Relaxed point defects in ZnGaPS (R3m)

Each is one defect in a periodic cell, named by the atoms that it adds and removes. Nearby atoms may have rearranged, and its site needn't be the most stable one. Unless it was free, the lattice is the bulk crystal's, which may come from another functional.

Zn in place of one P atom (Ga12P11S12Zn13, charge +2, atomic moments summing to 0.6 μB), relaxed in r2SCAN:
48
Lattice="-7.6687 2.2138 -6.2785 -1.9172 -7.7482 -6.2785 -9.5859 1.1069 6.2785" pbc="T T T"
Zn -9.515 -5.495 -10.088
Ga -9.652 -3.107 -9.395
S -3.862 -6.616 -7.065
S -13.431 -3.307 -7.082
S -9.588 -3.323 -7.087
S -5.75 -3.321 -7.085
S -7.661 -0.035 -7.066
Zn -7.662 -4.416 -6.253
Zn -15.319 -4.442 -6.246
Zn -11.525 -4.386 -6.242
Zn -3.826 -4.382 -6.244
Zn -13.419 -1.11 -6.232
Zn -9.617 -1.106 -6.241
Zn -5.71 -1.127 -6.244
P -15.342 -4.403 -3.909
P -11.501 -4.41 -3.905
P -7.678 -4.43 -3.914
P -3.887 -4.373 -3.917
P -5.734 -1.179 -3.916
P -17.236 -1.123 -3.912
P -13.411 -1.103 -3.896
P -9.559 -1.136 -3.905
P -11.519 2.253 -3.901
Ga -13.426 -5.526 -3.173
Ga -9.587 -5.538 -3.19
Ga -5.767 -5.497 -3.129
Ga -15.326 -2.207 -3.128
Ga -11.521 -2.219 -3.126
Ga -7.647 -2.241 -3.126
Ga -3.819 -2.203 -3.126
Ga -5.598 0.941 -3.115
Ga -13.437 1.091 -3.123
Ga -9.844 0.959 -3.034
S -9.57 -5.527 -0.799
S -11.485 -2.203 -0.792
S -7.655 -2.221 -0.799
S -3.832 -2.211 -0.791
S -13.402 1.11 -0.789
S -9.568 1.127 -0.779
S -5.754 1.113 -0.807
Zn -9.58 -3.296 0.03
Zn -7.651 -0.026 0.033
Zn -3.851 -0.025 0.042
Zn -11.515 -0.008 0.066
P -11.496 0.004 2.398
P -7.655 -0.009 2.371
Ga -9.583 -1.116 3.106
Zn -9.593 1.102 5.815

Zn in place of one P atom (Ga12P11S12Zn13, charge -2, atomic moments summing to 0.6 μB), loosely relaxed in r2SCAN:
48
Lattice="-7.6687 2.2138 -6.2785 -1.9172 -7.7482 -6.2785 -9.5859 1.1069 6.2785" pbc="T T T"
Zn -9.61 -5.548 -10.246
Ga -9.643 -3.366 -9.529
S -3.833 -6.635 -7.11
S -13.409 -3.318 -7.099
S -9.584 -3.282 -7.075
S -5.758 -3.319 -7.12
S -7.671 0.002 -7.109
Zn -19.064 -4.364 -6.274
Zn -7.683 -4.444 -6.295
Zn -15.336 -4.42 -6.245
Zn -11.48 -4.4 -6.233
Zn -3.865 -4.446 -6.231
Zn -13.417 -1.111 -6.24
Zn -9.577 -1.093 -6.181
Zn -5.787 -1.115 -6.232
P -7.643 -4.415 -3.953
P -15.323 -4.449 -3.918
P -11.502 -4.427 -3.899
P -3.856 -4.389 -3.9
P -17.266 -1.084 -3.918
P -13.43 -1.112 -3.9
P -5.73 -1.147 -3.901
P -9.615 -1.084 -3.841
P -11.496 2.173 -3.844
Ga -5.819 1.079 -3.255
Ga -13.426 -5.531 -3.164
Ga -9.549 -5.512 -3.222
Ga -5.743 -5.549 -3.193
Ga -15.364 -2.229 -3.197
Ga -11.505 -2.224 -3.154
Ga -7.675 -2.204 -3.187
Ga -13.43 1.111 -3.155
Ga -3.863 -2.231 -3.126
Ga -9.498 1.155 -2.984
S -9.51 -5.486 -0.9
S -11.522 -2.217 -0.796
S -7.657 -2.208 -0.815
S -3.832 -2.208 -0.775
S -13.438 1.101 -0.797
S -5.72 1.08 -0.803
S -9.635 1.081 -0.637
Zn -9.585 -3.313 0.033
Zn -7.637 0.005 0.046
Zn -11.562 -0.025 0.097
Zn -3.816 0.011 0.094
P -11.532 -0.019 2.421
P -7.668 0.003 2.38
Ga -9.583 -1.115 3.115

Zn in place of one Ga atom (Ga11P12S12Zn13, charge -1), relaxed in r2SCAN:
48
Lattice="-7.6687 2.2138 -6.2785 -1.9172 -7.7482 -6.2785 -9.5859 1.1069 6.2785" pbc="T T T"
P -9.597 -5.545 -10.204
Ga -9.582 -3.328 -9.463
S -3.829 -6.647 -7.115
S -13.421 -3.322 -7.129
S -9.585 -3.324 -7.116
S -5.743 -3.319 -7.124
S -7.668 0.002 -7.116
Zn -19.148 -4.417 -6.268
Zn -15.35 -4.418 -6.269
Zn -11.519 -4.431 -6.253
Zn -9.584 -1.11 -6.272
Zn -7.662 -4.42 -6.248
P -15.335 -4.436 -3.924
P -11.49 -4.444 -3.933
P -7.673 -4.429 -3.931
P -3.823 -4.429 -3.938
P -17.255 -1.116 -3.929
P -13.414 -1.107 -3.942
P -9.586 -1.116 -3.931
P -5.74 -1.1 -3.94
P -11.51 2.215 -3.93
Ga -13.398 -5.522 -3.202
Zn -9.58 -5.536 -3.166
Ga -5.763 -5.511 -3.21
Ga -15.326 -2.215 -3.199
Ga -11.511 -2.247 -3.214
Ga -7.65 -2.232 -3.211
Ga -3.826 -2.214 -3.195
Ga -13.45 1.11 -3.21
Ga -9.6 1.098 -3.183
Ga -5.751 1.109 -3.185
S -7.673 -2.22 -0.851
S -9.579 -5.541 -0.799
S -11.497 -2.217 -0.845
S -3.832 -2.215 -0.84
S -13.413 1.108 -0.843
S -9.581 1.099 -0.836
S -5.745 1.111 -0.839
Zn -9.59 -3.35 0.003
Zn -13.414 -3.326 0
Zn -5.766 -3.329 -0.002
Zn -15.333 0.003 -0.002
Zn -11.505 -0.006 0.003
Zn -7.663 -0.023 0.028
Zn -3.834 0.002 0.009
P -11.497 -0.005 2.348
P -7.673 0.011 2.347
Ga -9.558 -1.11 3.075

Ga in place of one S atom (Ga13P12S11Zn12, charge +1), loosely relaxed in r2SCAN:
48
Lattice="-7.6687 2.2138 -6.2785 -1.9172 -7.7482 -6.2785 -9.5859 1.1069 6.2785" pbc="T T T"
P -9.554 -5.502 -10.137
Ga -9.577 -3.275 -9.412
S -3.896 -6.588 -7.11
S -13.381 -3.353 -7.069
S -9.564 -3.296 -7.058
S -5.783 -3.334 -7.115
S -7.648 0.042 -7.055
Zn -15.303 -4.593 -6.399
Zn -7.667 -4.44 -6.261
Zn -13.433 -1.121 -6.275
Zn -11.453 -4.418 -6.205
Zn -3.862 -4.38 -6.235
Zn -9.593 -1.099 -6.223
Zn -5.741 -1.139 -6.24
Zn -8.043 2.094 -6.101
P -15.347 -4.416 -3.993
P -7.612 -4.429 -3.891
P -3.823 -4.418 -3.902
P -13.401 -1.146 -3.947
P -9.571 -1.096 -3.885
P -5.749 -1.124 -3.907
P -11.479 2.202 -3.895
P -11.429 -4.445 -3.82
P -17.263 -1.049 -3.841
Ga -9.478 -5.654 -3.369
Ga -13.413 -5.514 -3.198
Ga -15.339 -2.206 -3.197
Ga -3.828 -2.209 -3.15
Ga -13.374 1.048 -3.177
Ga -5.714 1.087 -3.184
Ga -5.703 -5.556 -3.134
Ga -11.483 -2.199 -3.138
Ga -7.67 -2.208 -3.132
Ga -9.568 1.109 -3.125
S -7.717 -2.263 -0.801
S -3.828 -2.215 -0.805
S -11.598 -2.09 -0.808
S -13.39 0.996 -0.841
S -9.554 1.131 -0.78
S -5.739 1.102 -0.825
Ga -9.484 -5.34 -0.703
Zn -7.656 -0.047 -0.035
Zn -3.87 -0.015 0.045
Zn -9.811 -3.168 0.109
Zn -11.467 0.05 0.068
P -7.631 -0.095 2.316
P -11.497 0.018 2.394
Ga -9.584 -1.063 3.151

Ga in place of one S atom (Ga13P12S11Zn12, charge +3), relaxed in r2SCAN:
48
Lattice="-7.6687 2.2138 -6.2785 -1.9172 -7.7482 -6.2785 -9.5859 1.1069 6.2785" pbc="T T T"
P -9.562 -5.519 -10.193
Ga -9.651 -3.291 -9.417
S -3.881 -6.608 -7.138
S -13.387 -3.291 -7.125
S -9.571 -3.328 -7.103
S -5.758 -3.32 -7.101
S -7.659 -0.05 -7.141
Zn -11.478 -4.426 -6.296
Zn -7.661 -4.423 -6.274
Zn -3.852 -4.408 -6.254
Zn -13.387 -1.087 -6.265
Zn -9.611 -1.136 -6.281
Zn -14.918 -4.66 -6.175
Zn -5.741 -1.128 -6.25
Zn -8.113 1.961 -6.188
Ga -17.269 -3.331 -5.628
P -15.368 -4.416 -3.894
P -11.527 -4.399 -3.934
P -7.643 -4.415 -3.914
P -3.854 -4.416 -3.936
P -17.256 -1.144 -3.893
P -13.402 -1.097 -3.942
P -9.575 -1.101 -3.947
P -5.755 -1.13 -3.931
P -11.493 2.217 -3.944
Ga -9.586 -5.532 -3.551
Ga -13.382 -5.58 -3.193
Ga -5.741 -5.554 -3.2
Ga -11.481 -2.184 -3.201
Ga -7.683 -2.199 -3.194
Ga -3.844 -2.22 -3.172
Ga -13.384 1.109 -3.2
Ga -9.626 1.083 -3.167
Ga -15.274 -2.181 -3.136
Ga -5.761 1.036 -3.14
S -11.531 -2.208 -0.856
S -13.426 1.077 -0.856
S -7.629 -2.2 -0.841
S -3.817 -2.209 -0.844
S -9.579 1.109 -0.836
S -5.744 1.122 -0.826
Zn -11.501 -0.001 -0.024
Zn -7.647 0.022 -0.018
Zn -3.875 -0.018 0.003
Zn -9.58 -2.84 0.108
P -11.522 -0.013 2.313
P -7.654 -0.031 2.342
Ga -9.601 -1.052 3.08

Ga in place of one S atom (Ga13P12S11Zn12, charge -1, atomic moments summing to 1.1 μB), loosely relaxed in r2SCAN:
48
Lattice="-7.6687 2.2138 -6.2785 -1.9172 -7.7482 -6.2785 -9.5859 1.1069 6.2785" pbc="T T T"
P -9.62 -5.533 -10.118
Ga -9.57 -3.308 -9.414
S -3.92 -6.608 -7.08
S -13.356 -3.329 -7.109
S -9.565 -3.316 -7.064
S -5.744 -3.299 -7.127
S -7.694 0.053 -7.033
Zn -15.291 -4.459 -6.343
Zn -7.631 -4.43 -6.285
Zn -13.443 -1.12 -6.275
Zn -5.769 -1.088 -6.261
Zn -2.041 -7.678 -6.164
Zn -11.474 -4.429 -6.209
Zn -3.841 -4.398 -6.25
Zn -9.589 -1.106 -6.229
P -7.625 -4.443 -3.966
P -11.431 -4.472 -3.875
P -15.325 -4.434 -3.948
P -3.809 -4.417 -3.912
P -13.392 -1.136 -3.939
P -9.579 -1.114 -3.887
P -5.751 -1.114 -3.92
P -11.503 2.201 -3.902
P -17.257 -1.051 -3.828
Ga -13.397 -5.509 -3.161
Ga -5.723 -5.53 -3.18
Ga -11.485 -2.253 -3.153
Ga -15.33 -2.212 -3.206
Ga -7.661 -2.25 -3.169
Ga -3.827 -2.203 -3.161
Ga -13.423 1.074 -3.178
Ga -5.746 1.109 -3.199
Ga -9.456 -5.639 -3.107
Ga -9.6 1.093 -3.112
S -11.539 -2.154 -0.804
S -7.688 -2.239 -0.832
S -3.834 -2.215 -0.81
S -13.412 1.07 -0.829
S -9.6 1.102 -0.769
S -5.762 1.106 -0.84
Ga -9.629 -5.478 -0.723
Zn -7.672 -0.047 -0.021
Zn -3.879 -0.004 0.034
Zn -9.697 -3.273 0.124
Zn -11.524 0.009 0.06
P -7.654 -0.051 2.3
P -11.492 0.012 2.399
Ga -9.564 -1.07 3.178

Ga in place of one S atom (Ga13P12S11Zn12, charge -3), relaxed in r2SCAN:
48
Lattice="-7.6687 2.2138 -6.2785 -1.9172 -7.7482 -6.2785 -9.5859 1.1069 6.2785" pbc="T T T"
Zn -9.572 -5.53 -12.52
P -9.644 -5.567 -10.154
Ga -9.55 -3.331 -9.481
S -9.568 -3.355 -7.111
S -13.327 -3.299 -7.133
S -5.704 -3.292 -7.118
S -3.917 -6.664 -7.021
S -7.728 -0.061 -7.02
Zn -11.51 -4.438 -6.258
Zn -7.608 -4.397 -6.288
Zn -15.342 -4.343 -6.283
Zn -13.436 -1.116 -6.266
Zn -9.608 -1.163 -6.228
P -11.508 -4.444 -3.951
P -7.663 -4.426 -3.98
P -15.285 -4.448 -3.898
P -3.815 -4.422 -3.92
P -17.24 -1.053 -3.894
P -13.407 -1.099 -3.925
P -9.601 -1.127 -3.883
P -5.738 -1.094 -3.922
P -11.529 2.21 -3.885
Ga -5.761 -5.505 -3.186
Ga -15.334 -2.217 -3.205
Ga -7.648 -2.239 -3.185
Ga -3.825 -2.208 -3.16
Ga -5.744 1.142 -3.204
Ga -13.403 -5.514 -3.095
Ga -11.517 -2.262 -3.138
Ga -13.47 1.119 -3.142
Ga -9.612 1.093 -3.106
Ga -9.577 -5.525 -3.01
S -7.607 -2.147 -0.852
S -11.498 -2.198 -0.797
S -3.827 -2.211 -0.802
S -13.399 1.102 -0.802
S -9.638 1.075 -0.76
S -5.774 1.135 -0.834
Ga -9.612 -5.549 -0.699
Zn -9.514 -3.371 0.002
Zn -13.385 -3.334 0.016
Zn -15.325 0.039 0.014
Zn -7.681 -0.005 0.024
Zn -3.895 0.009 0.049
Zn -11.573 -0.041 0.062
P -7.688 0.008 2.33
P -11.492 0.006 2.416
Ga -9.56 -1.1 3.184

Ga in place of one S atom (Ga13P12S11Zn12, charge +2, atomic moments summing to 0.5 μB), relaxed in r2SCAN:
48
Lattice="-7.6687 2.2138 -6.2785 -1.9172 -7.7482 -6.2785 -9.5859 1.1069 6.2785" pbc="T T T"
P -9.546 -5.513 -10.163
Ga -9.596 -3.289 -9.435
S -3.861 -6.617 -7.104
S -13.419 -3.332 -7.082
S -9.578 -3.32 -7.088
S -5.773 -3.328 -7.099
S -7.665 -0.03 -7.101
Zn -11.484 -4.428 -6.262
Zn -7.672 -4.426 -6.26
Zn -13.411 -1.11 -6.255
Zn -15.122 -4.65 -6.198
Zn -3.861 -4.402 -6.238
Zn -9.62 -1.131 -6.245
Zn -5.743 -1.137 -6.238
Zn -8.066 1.989 -6.121
P -15.331 -4.425 -3.89
P -11.511 -4.395 -3.892
P -7.632 -4.408 -3.88
P -3.835 -4.419 -3.91
P -17.25 -1.107 -3.89
P -13.416 -1.108 -3.931
P -9.577 -1.095 -3.91
P -5.745 -1.113 -3.911
P -11.486 2.214 -3.911
Ga -9.572 -5.53 -3.46
Ga -13.4 -5.558 -3.175
Ga -5.722 -5.553 -3.154
Ga -15.314 -2.201 -3.163
Ga -11.495 -2.171 -3.165
Ga -7.669 -2.182 -3.155
Ga -3.835 -2.215 -3.155
Ga -13.377 1.088 -3.168
Ga -9.581 1.108 -3.153
Ga -5.725 1.08 -3.159
S -11.567 -2.152 -0.828
S -7.671 -2.215 -0.804
S -3.833 -2.213 -0.816
S -13.4 1.024 -0.831
S -9.56 1.118 -0.807
S -5.746 1.116 -0.812
Ga -9.489 -5.474 -0.49
Zn -11.474 0.021 0.035
Zn -7.652 0.01 0.012
Zn -3.875 -0.014 0.032
Zn -9.67 -3.018 0.082
P -11.503 -0.005 2.364
P -7.644 -0.026 2.383
Ga -9.592 -1.083 3.107

Ga in place of one S atom (Ga13P12S11Zn12, charge -2, atomic moments summing to 0.6 μB), loosely relaxed in r2SCAN:
48
Lattice="-7.6687 2.2138 -6.2785 -1.9172 -7.7482 -6.2785 -9.5859 1.1069 6.2785" pbc="T T T"
Zn -9.559 -5.53 -12.396
P -9.614 -5.547 -10.079
Ga -9.556 -3.298 -9.448
S -13.426 -3.336 -7.121
S -9.584 -3.317 -7.09
S -5.728 -3.312 -7.149
S -3.849 -6.667 -7.029
S -7.698 -0.01 -7.028
Zn -15.401 -4.535 -6.271
Zn -11.538 -4.406 -6.257
Zn -7.632 -4.404 -6.312
Zn -3.829 -4.439 -6.265
Zn -5.756 -1.106 -6.267
Zn -9.595 -1.123 -6.223
P -7.626 -4.403 -4.003
P -13.409 -1.101 -3.96
P -15.281 -4.453 -3.896
P -11.476 -4.438 -3.942
P -3.818 -4.42 -3.92
P -9.592 -1.111 -3.881
P -5.736 -1.092 -3.923
P -17.247 -1.045 -3.897
P -11.512 2.207 -3.885
Ga -5.752 -5.515 -3.179
Ga -15.331 -2.21 -3.233
Ga -11.518 -2.243 -3.17
Ga -7.648 -2.224 -3.179
Ga -3.822 -2.206 -3.161
Ga -13.455 1.106 -3.169
Ga -5.72 1.125 -3.169
Ga -13.374 -5.513 -3.107
Ga -9.494 -5.485 -3.065
Ga -9.607 1.097 -3.095
S -7.69 -2.201 -0.843
S -3.841 -2.225 -0.806
S -11.561 -2.147 -0.822
S -13.389 1.021 -0.82
S -9.602 1.097 -0.76
S -5.737 1.108 -0.811
Ga -9.589 -5.533 -0.728
Zn -9.709 -3.321 0.005
Zn -5.8 -3.342 -0.015
Zn -7.66 -0.033 0.022
Zn -3.844 -0.008 0.05
Zn -11.513 -0.009 0.076
P -7.666 0.028 2.336
P -11.486 0.011 2.414
Ga -9.547 -1.078 3.173

Ga in place of one P atom (Ga13P11S12Zn12, charge -2), loosely relaxed in r2SCAN:
48
Lattice="-7.6687 2.2138 -6.2785 -1.9172 -7.7482 -6.2785 -9.5859 1.1069 6.2785" pbc="T T T"
Ga -9.605 -5.543 -10.296
Ga -9.548 -3.373 -9.476
S -3.867 -6.639 -7.18
S -7.682 -0.025 -7.185
S -13.409 -3.323 -7.125
S -9.569 -3.279 -7.071
S -5.739 -3.317 -7.13
Zn -3.834 -4.461 -6.259
Zn -15.35 -4.42 -6.28
Zn -11.477 -4.432 -6.294
Zn -7.668 -4.428 -6.287
Zn -13.422 -1.11 -6.279
Zn -5.787 -1.096 -6.26
Zn -9.584 -1.087 -6.236
P -15.303 -4.429 -3.952
P -11.491 -4.444 -3.953
P -7.619 -4.395 -3.95
P -17.236 -1.082 -3.958
P -3.803 -4.427 -3.922
P -13.416 -1.105 -3.94
P -9.626 -1.114 -3.9
P -5.737 -1.077 -3.924
P -11.534 2.185 -3.895
Ga -13.417 -5.539 -3.225
Ga -9.533 -5.503 -3.24
Ga -5.717 -5.545 -3.214
Ga -15.334 -2.215 -3.219
Ga -11.508 -2.242 -3.2
Ga -7.664 -2.171 -3.214
Ga -3.881 -2.239 -3.201
Ga -13.451 1.115 -3.198
Ga -9.559 1.125 -3.166
Ga -5.779 1.168 -3.198
S -9.546 -5.518 -0.921
S -11.507 -2.224 -0.844
S -7.665 -2.202 -0.846
S -3.838 -2.217 -0.831
S -13.438 1.105 -0.842
S -9.622 1.082 -0.772
S -5.704 1.099 -0.795
Zn -9.585 -3.341 -0.008
Zn -11.533 -0.013 0.024
Zn -7.652 0.02 -0.011
Zn -3.821 -0.011 0.049
P -7.679 0.021 2.328
P -11.536 -0.021 2.353
Ga -9.586 -1.108 3.049
Zn -9.587 1.11 6.228

Ga in place of one P atom (Ga13P11S12Zn12, charge -1, atomic moments summing to 0.6 μB), loosely relaxed in r2SCAN:
48
Lattice="-7.6687 2.2138 -6.2785 -1.9172 -7.7482 -6.2785 -9.5859 1.1069 6.2785" pbc="T T T"
Ga -9.595 -5.539 -10.186
Ga -9.547 -3.313 -9.516
S -3.863 -6.645 -7.129
S -13.403 -3.319 -7.126
S -9.577 -3.31 -7.112
S -5.736 -3.319 -7.129
S -7.673 -0.03 -7.125
Zn -11.484 -4.452 -6.304
Zn -15.328 -4.425 -6.275
Zn -7.67 -4.421 -6.284
Zn -13.418 -1.108 -6.276
Zn -9.609 -1.136 -6.252
Zn -3.837 -4.438 -6.247
Zn -5.747 -1.124 -6.245
P -11.475 -4.453 -3.948
P -15.279 -4.431 -3.943
P -7.626 -4.399 -3.94
P -3.807 -4.416 -3.918
P -9.624 -1.153 -3.921
P -17.229 -1.052 -3.937
P -13.42 -1.109 -3.931
P -5.724 -1.09 -3.917
P -11.562 2.201 -3.925
Ga -9.62 1.086 -3.279
Ga -13.389 -5.544 -3.215
Ga -9.53 -5.502 -3.196
Ga -5.717 -5.542 -3.203
Ga -15.339 -2.216 -3.209
Ga -11.518 -2.249 -3.191
Ga -7.652 -2.177 -3.194
Ga -3.859 -2.231 -3.195
Ga -13.459 1.11 -3.193
Ga -5.726 1.136 -3.242
S -9.566 -5.515 -0.845
S -11.513 -2.226 -0.834
S -7.655 -2.194 -0.842
S -3.835 -2.218 -0.835
S -13.437 1.108 -0.836
S -9.611 1.094 -0.845
S -5.74 1.115 -0.836
Zn -9.58 -3.303 0.009
Zn -11.509 -0.003 -0.005
Zn -7.68 0.04 -0.023
Zn -3.881 -0.009 0.023
P -11.524 -0.012 2.341
P -7.677 0.037 2.334
Ga -9.578 -1.073 3.069
Zn -9.627 1.081 6.155

Ga in place of one Zn atom (Ga13P12S12Zn11, charge +1), loosely relaxed in r2SCAN:
48
Lattice="-7.6687 2.2138 -6.2785 -1.9172 -7.7482 -6.2785 -9.5859 1.1069 6.2785" pbc="T T T"
P -9.581 -5.531 -10.217
Ga -9.587 -3.286 -9.465
S -3.81 -6.652 -7.102
S -13.428 -3.32 -7.123
S -9.585 -3.322 -7.124
S -5.751 -3.319 -7.112
S -7.674 0.035 -7.101
Zn -15.304 -4.455 -6.258
Zn -11.514 -4.432 -6.288
Zn -7.674 -4.428 -6.271
Zn -9.628 -1.12 -6.262
Zn -5.729 -1.117 -6.258
P -15.325 -4.427 -3.92
P -11.499 -4.426 -3.947
P -7.679 -4.429 -3.928
P -3.844 -4.43 -3.931
P -17.249 -1.101 -3.92
P -13.42 -1.108 -3.94
P -9.591 -1.11 -3.933
P -5.755 -1.114 -3.929
P -11.51 2.214 -3.933
Ga -13.398 -5.545 -3.22
Ga -9.594 -5.541 -3.212
Ga -5.763 -5.536 -3.188
Ga -15.327 -2.208 -3.182
Ga -11.507 -2.216 -3.193
Ga -7.677 -2.215 -3.188
Ga -3.835 -2.218 -3.189
Ga -13.424 1.101 -3.193
Ga -9.61 1.095 -3.191
Ga -5.72 1.088 -3.189
S -9.586 1.107 -0.85
S -9.61 -5.557 -0.811
S -11.494 -2.22 -0.843
S -7.673 -2.22 -0.845
S -3.839 -2.214 -0.843
S -13.423 1.104 -0.842
S -5.752 1.11 -0.848
Zn -13.414 -3.287 0.019
Zn -9.586 -3.294 0.021
Zn -5.764 -3.327 0.001
Zn -11.506 -0.006 -0.009
Zn -7.677 -0.009 -0.01
Zn -3.869 -0.022 0.015
Ga -0.009 0.001 0.007
P -11.509 -0.006 2.335
P -7.665 0.001 2.332
Ga -9.583 -1.086 3.058

Ga in place of one Zn atom (Ga13P12S12Zn11, charge -1), relaxed in r2SCAN:
48
Lattice="-7.6687 2.2138 -6.2785 -1.9172 -7.7482 -6.2785 -9.5859 1.1069 6.2785" pbc="T T T"
P -9.599 -5.541 -10.423
Ga -9.588 -3.382 -9.526
S -4.16 -6.542 -7.079
S -9.609 -3.438 -7.145
S -13.309 -3.32 -7.105
S -5.722 -3.3 -7.146
S -7.749 -0.343 -7.081
Zn -15.209 -4.414 -6.253
Zn -7.624 -4.409 -6.297
Zn -13.437 -1.113 -6.27
Zn -11.485 -4.507 -6.214
Zn -3.866 -4.404 -6.25
Zn -9.685 -1.265 -6.247
Zn -5.745 -1.141 -6.25
P -7.633 -4.407 -3.961
P -11.504 -4.459 -3.856
P -15.34 -4.429 -3.937
P -3.826 -4.413 -3.923
P -17.256 -1.114 -3.934
P -13.413 -1.104 -3.924
P -9.605 -1.134 -3.915
P -5.738 -1.104 -3.924
P -11.539 2.215 -3.917
Ga -9.563 1.124 -3.265
Ga -5.805 1.139 -3.252
Ga -5.732 -5.526 -3.181
Ga -15.332 -2.214 -3.207
Ga -7.654 -2.199 -3.183
Ga -13.458 -5.53 -3.097
Ga -9.53 -5.503 -3.124
Ga -11.51 -2.23 -3.148
Ga -3.832 -2.21 -3.149
Ga -13.436 1.107 -3.148
S -9.166 -5.288 -0.859
S -9.63 1.08 -0.859
S -5.864 1.139 -0.871
S -11.499 -2.224 -0.798
S -3.847 -2.221 -0.803
S -7.616 -2.113 -0.83
S -13.42 1.113 -0.798
Zn -9.512 -3.209 0.029
Zn -4.017 -0.001 0.029
Zn -11.516 -0.012 0.054
Zn -7.725 0.056 0.067
P -11.495 0.003 2.409
P -7.696 0.014 2.425
Ga -9.601 -1.145 3.181
Ga -9.525 1.132 5.657

S in place of one P atom (Ga23P22S24Zn23, charge +1), relaxed in r2SCAN:
92
Lattice="0 2.2138 12.5569 11.5031 -2.2138 6.2785 9.5859 9.962 0" pbc="T T T"
P 3.833 0.015 2.331
P 5.763 3.328 2.339
P 7.68 6.633 2.329
S 9.586 9.964 2.357
Ga 3.853 2.223 3.1
Ga 7.668 2.211 3.092
Ga 5.739 5.537 3.093
Ga 9.584 5.518 3.104
Ga 11.576 8.808 3.114
S 3.845 2.219 5.436
S 7.666 2.215 5.439
S 11.506 2.216 5.428
S 5.755 5.538 5.433
S 9.587 5.527 5.442
S 13.415 5.536 5.43
S 7.682 8.863 5.426
S 11.488 8.866 5.428
S 15.33 8.854 5.435
S 9.583 -1.107 5.45
Zn 1.938 1.119 6.286
Zn 5.753 1.104 6.287
Zn 9.587 1.122 6.262
Zn 13.417 1.12 6.269
Zn 3.839 4.433 6.284
Zn 7.661 4.425 6.287
Zn 11.509 4.423 6.285
Zn 15.327 4.425 6.28
Zn 9.583 7.728 6.287
Zn 13.42 7.74 6.282
Zn 17.239 7.734 6.263
P 1.921 1.106 8.624
P 5.751 1.107 8.622
P 9.574 1.098 8.606
P 13.436 1.094 8.61
P 3.834 4.426 8.624
P 7.672 4.42 8.624
P 11.505 4.425 8.622
P 15.332 4.425 8.62
P 9.585 7.747 8.623
P 13.423 7.746 8.617
P 17.259 7.76 8.606
Ga 7.655 0.002 9.381
Ga 11.501 0.086 9.39
Ga 1.913 3.319 9.362
Ga 5.749 3.319 9.37
Ga 9.588 3.323 9.373
Ga 13.412 3.319 9.373
Ga 7.664 6.634 9.365
Ga 11.502 6.638 9.366
Ga 15.333 6.633 9.367
Ga 19.096 6.594 9.39
Ga 9.584 9.96 9.36
Ga 13.421 9.955 9.365
S 7.669 0.001 11.72
S 11.508 -0.017 11.705
S 1.918 3.319 11.732
S 5.755 3.323 11.717
S 9.588 3.322 11.715
S 13.423 3.316 11.714
S 7.67 6.64 11.712
S 11.507 6.636 11.711
S 15.344 6.642 11.709
S 9.586 9.96 11.728
S 13.423 9.96 11.712
Zn 3.848 2.204 12.545
Zn 7.654 8.847 12.544
Zn 11.514 8.843 12.538
Zn 7.673 2.219 12.561
Zn 11.502 2.218 12.558
Zn 5.752 5.535 12.554
Zn 9.587 5.538 12.557
Zn 13.428 5.531 12.554
Zn 17.248 5.532 12.56
Zn 15.338 8.851 12.557
Zn 19.16 8.863 12.568
P 7.667 2.213 14.902
P 11.503 2.211 14.896
P 9.585 5.533 14.896
P 13.421 5.537 14.894
P 17.256 5.533 14.896
P 11.489 8.848 14.882
P 15.338 8.855 14.896
P 19.173 8.854 14.9
Ga 5.751 1.099 15.649
Ga 9.585 1.103 15.637
Ga 11.502 4.427 15.636
Ga 15.333 4.427 15.643
Ga 13.422 7.746 15.644
Ga 17.252 7.742 15.641
S 15.336 4.429 17.992
S 17.246 7.743 17.99
Zn 11.501 0 18.748
